Relaxed point defects in FeGaAs2O8 (C2/m)

Each is one defect in a periodic cell, named by the atoms that it adds and removes. Nearby atoms may have rearranged, and its site needn't be the most stable one. Unless it was free, the lattice is the bulk crystal's, which may come from another functional.

One O vacancy (As16Fe8Ga8O63), relaxed in r2SCAN+U:
95
Lattice="-8.0017 0 6.2884 -15.9925 0 -0.042 -15.9925 -10.8544 -0.042" pbc="T T T"
Fe -28.019 -8.201 0.026
Fe -19.982 -8.148 -0.026
Fe -23.986 -5.427 -0.036
Fe -15.993 -5.427 -0.02
Fe -19.982 -2.707 -0.026
Fe -15.882 0 -0.023
Fe -7.994 0 0.015
O -22.064 -5.428 0.146
Fe -12.026 -2.655 0.067
O -18.057 -8.158 0.202
O -26.073 -8.14 0.151
O -14.086 -5.428 0.208
O -18.057 -2.697 0.202
O -10.08 -2.716 0.192
O -6.077 0 0.199
O -14.048 -0.002 0.32
O -32.159 -9.537 1.637
O -28.148 -9.467 1.584
O -24.159 -9.523 1.554
O -20.177 -9.464 1.581
As -25.189 -8.139 1.558
As -17.202 -8.143 1.627
O -24.158 -6.758 1.559
O -20.172 -6.81 1.577
O -16.175 -6.766 1.607
O -12.172 -6.803 1.622
As -21.199 -5.427 1.569
As -13.199 -5.428 1.618
O -16.173 -4.087 1.608
O -12.172 -4.052 1.621
O -8.164 -4.096 1.601
O -20.173 -4.044 1.576
As -17.202 -2.711 1.627
As -9.196 -2.716 1.6
O -12.152 -1.388 1.626
O -4.184 -1.39 1.624
O -8.167 -1.331 1.595
As -5.198 0 1.616
O -16.167 -1.316 1.679
As -13.295 -0.002 1.87
O -26.062 -8.134 2.974
O -18.118 -8.149 3.015
O -22.109 -5.428 2.961
O -14.115 -5.427 3.011
O -18.118 -2.707 3.015
O -10.069 -2.722 3.016
O -6.106 0 3.01
Ga -32.216 -10.853 3.108
Ga -27.947 -8.171 3.09
Ga -23.992 -5.428 3.111
Ga -16.002 -5.427 3.138
Ga -11.954 -2.685 3.131
O -29.848 -8.238 3.235
Ga -20 -8.112 3.154
Ga -20.001 -2.742 3.154
Ga -7.981 0 3.159
O -21.878 -8.133 3.277
O -25.874 -5.427 3.258
O -17.881 -5.427 3.293
O -21.878 -2.723 3.277
O -13.855 -2.614 3.276
O -18.055 0 3.28
O -9.853 0 3.32
O -31.77 -9.573 4.577
As -30.77 -8.154 4.616
O -31.802 -6.781 4.624
As -26.784 -5.427 4.65
O -27.803 -4.036 4.65
O -15.777 -1.281 4.619
O -35.869 -9.463 4.678
O -27.775 -9.486 4.674
O -23.787 -9.525 4.669
As -22.781 -8.129 4.674
O -27.802 -6.819 4.651
O -23.815 -6.753 4.662
O -19.822 -6.809 4.689
As -18.801 -5.428 4.685
O -23.815 -4.103 4.662
O -15.808 -4.072 4.666
O -19.822 -4.046 4.689
As -22.781 -2.726 4.674
As -14.777 -2.699 4.657
O -19.876 -1.392 4.72
O -11.781 -1.37 4.717
O -23.787 -1.33 4.669
As -18.883 0 4.727
As -10.731 0 4.735
O -29.913 -8.16 6.039
O -21.943 -8.127 6.108
O -25.913 -5.427 6.07
O -17.897 -5.427 6.085
O -21.942 -2.729 6.107
O -13.919 -2.694 6.08
O -17.905 0 6.07
O -9.847 0 6.14
